Relaxed structures: Sc2S2Se

In Sc2S2Se, every Sc atom was replaced by Al, Y or In. Each began in the structure of Sc2S2Se, and the atoms and the lattice relaxed within its symmetry.

In2S2Se (P-3m1), held on the lattice of Sc2S2Se, relaxed in PBE+D3(BJ):
{"group": "P-3m1", "cell": {"a": 4.005, "c": 9.734}, "sites": [["In", "2c", 0, 0, 0.2463], ["S", "2d", "1/3", "2/3", 0.8624], ["Se", "1b", 0, 0, 0.5]]}
